Relaxed structures: R3m InSe(0001) on F-43m AlAs(111)A

4 cells of InSe(0001) on 4 of AlAs(111)A, with [11-20] along [10-1]; the film is strained by −0.4% and −0.4% in the plane and +0.4% along its normal. The learned potential PET-MAD placed the film on the substrate, for up to three pairs of terminations. DFT then relaxed up to 6 Å on each side of the interface, with the rest of the substrate held and the rest of the film rigid, and the same atoms of each slab alone.

The strained slab of R3m InSe(0001) alone (24 In and 24 Se atoms), relaxed in r2SCAN+rVV10:
48
Lattice="8.0146 0 0 4.0073 6.9409 0 0 0 35.84" pbc="T T F"
Se 4.014 0.018 6.774
Se 8.021 0.018 6.773
Se 6.018 3.489 6.774
Se 10.025 3.489 6.774
In 4.014 2.333 8.055
In 8.021 2.332 8.055
In 6.017 5.803 8.055
In 10.025 5.803 8.055
In 4.009 2.326 10.847
In 8.016 2.325 10.847
In 6.012 5.796 10.847
In 10.02 5.796 10.847
Se 4.008 0.012 12.123
Se 8.015 0.012 12.123
Se 6.012 3.483 12.123
Se 10.019 3.483 12.123
Se 2.005 1.169 15.248
Se 6.012 1.169 15.248
Se 4.008 4.639 15.248
Se 8.015 4.639 15.248
In 4.008 0.012 16.525
In 8.015 0.012 16.525
In 6.012 3.483 16.525
In 10.019 3.483 16.525
In 4.008 0.012 19.312
In 8.015 0.012 19.312
In 6.011 3.483 19.312
In 10.019 3.483 19.312
Se 2.004 1.169 20.589
Se 6.012 1.169 20.589
Se 4.008 4.64 20.589
Se 8.015 4.64 20.589
Se 4.008 2.326 23.714
Se 8.015 2.326 23.714
Se 6.012 5.796 23.714
Se 10.019 5.796 23.714
In 2.004 1.169 24.992
In 6.012 1.169 24.992
In 4.008 4.639 24.992
In 8.015 4.639 24.992
In 2.009 1.175 27.786
In 6.016 1.175 27.786
In 4.013 4.646 27.786
In 8.02 4.646 27.786
Se 4.013 2.332 29.067
Se 8.02 2.332 29.067
Se 6.017 5.802 29.067
Se 10.024 5.802 29.067

The interface (28 Al, 28 As, 24 In and 24 Se atoms), relaxed in r2SCAN+rVV10:
104
Lattice="8.0146 0 0 4.0073 6.9409 0 0 0 60.48" pbc="T T F"
As 4.052 2.343 6.721
As 7.966 2.342 6.722
As 6.01 5.733 6.721
Al 0.438 0.255 7.799
Al 3.571 0.254 7.799
Al 2.001 2.975 7.796
Al 6.008 3.475 7.77
As 6.01 3.473 10.232
As 10.016 3.497 10.201
As 8.032 6.933 10.205
As 12.004 6.933 10.205
Al 2.002 1.162 11.026
Al 6.01 1.178 11.02
Al 4.021 4.622 11.021
Al 7.997 4.621 11.021
As 2.004 1.157 13.483
As 6.011 1.157 13.483
As 4.007 4.627 13.483
As 8.015 4.627 13.483
Al 4.007 2.314 14.301
Al 8.015 2.314 14.301
Al 6.011 5.784 14.301
Al 10.018 5.784 14.301
As 4.007 2.314 16.755
As 8.015 2.314 16.755
As 6.011 5.784 16.755
As 10.018 5.784 16.755
Al 0 0 17.573
Al 4.007 0 17.573
Al 2.004 3.47 17.573
Al 6.011 3.47 17.573
As 0 0 20.027
As 4.007 0 20.027
As 2.004 3.47 20.027
As 6.011 3.47 20.027
Al 2.004 1.157 20.845
Al 6.011 1.157 20.845
Al 4.007 4.627 20.845
Al 8.015 4.627 20.845
As 2.004 1.157 23.299
As 6.011 1.157 23.299
As 4.007 4.627 23.299
As 8.015 4.627 23.299
Al 3.999 2.32 24.045
Al 8.027 2.321 24.036
Al 10.02 5.772 24.044
Al 6.013 5.784 24.35
As 4.035 2.307 26.47
As 7.999 2.295 26.452
As 10.032 5.798 26.467
Al 2.006 3.463 26.671
As 6.031 5.785 27.073
Al 4.249 0.13 27.587
Al 7.814 0.119 27.579
Al 6.024 3.218 27.584
As 6.038 1.156 29.122
Se 6.077 5.779 31.438
Se 4.029 2.334 31.503
Se 8.125 2.334 31.502
Se 10.084 5.732 31.5
In 6.076 3.462 32.736
In 4.072 6.936 32.736
In 8.08 6.936 32.736
In 2.07 3.469 32.844
In 6.076 3.465 35.537
In 4.074 6.934 35.537
In 8.079 6.934 35.537
In 2.068 3.465 35.581
Se 4.074 2.309 36.822
Se 8.082 2.309 36.822
Se 6.078 5.779 36.822
Se 10.085 5.779 36.822
Se 2.071 1.152 39.947
Se 6.078 1.152 39.947
Se 4.075 4.622 39.947
Se 8.082 4.622 39.947
In 4.075 2.309 41.224
In 8.082 2.309 41.224
In 6.078 5.779 41.224
In 10.085 5.779 41.224
In 4.074 2.309 44.011
In 8.082 2.309 44.011
In 6.078 5.779 44.011
In 10.085 5.779 44.011
Se 2.071 1.152 45.288
Se 6.078 1.152 45.288
Se 4.074 4.622 45.288
Se 8.082 4.622 45.288
Se 2.071 3.466 48.413
Se 6.078 3.466 48.413
Se 4.075 6.936 48.413
Se 8.082 6.936 48.413
In 2.071 1.152 49.691
In 6.078 1.152 49.691
In 4.075 4.622 49.691
In 8.082 4.622 49.691
In 2.075 1.146 52.485
In 6.083 1.146 52.485
In 4.079 4.616 52.485
In 8.086 4.616 52.485
Se 2.076 3.46 53.766
Se 6.083 3.46 53.766
Se 4.079 6.93 53.766
Se 8.087 6.93 53.766
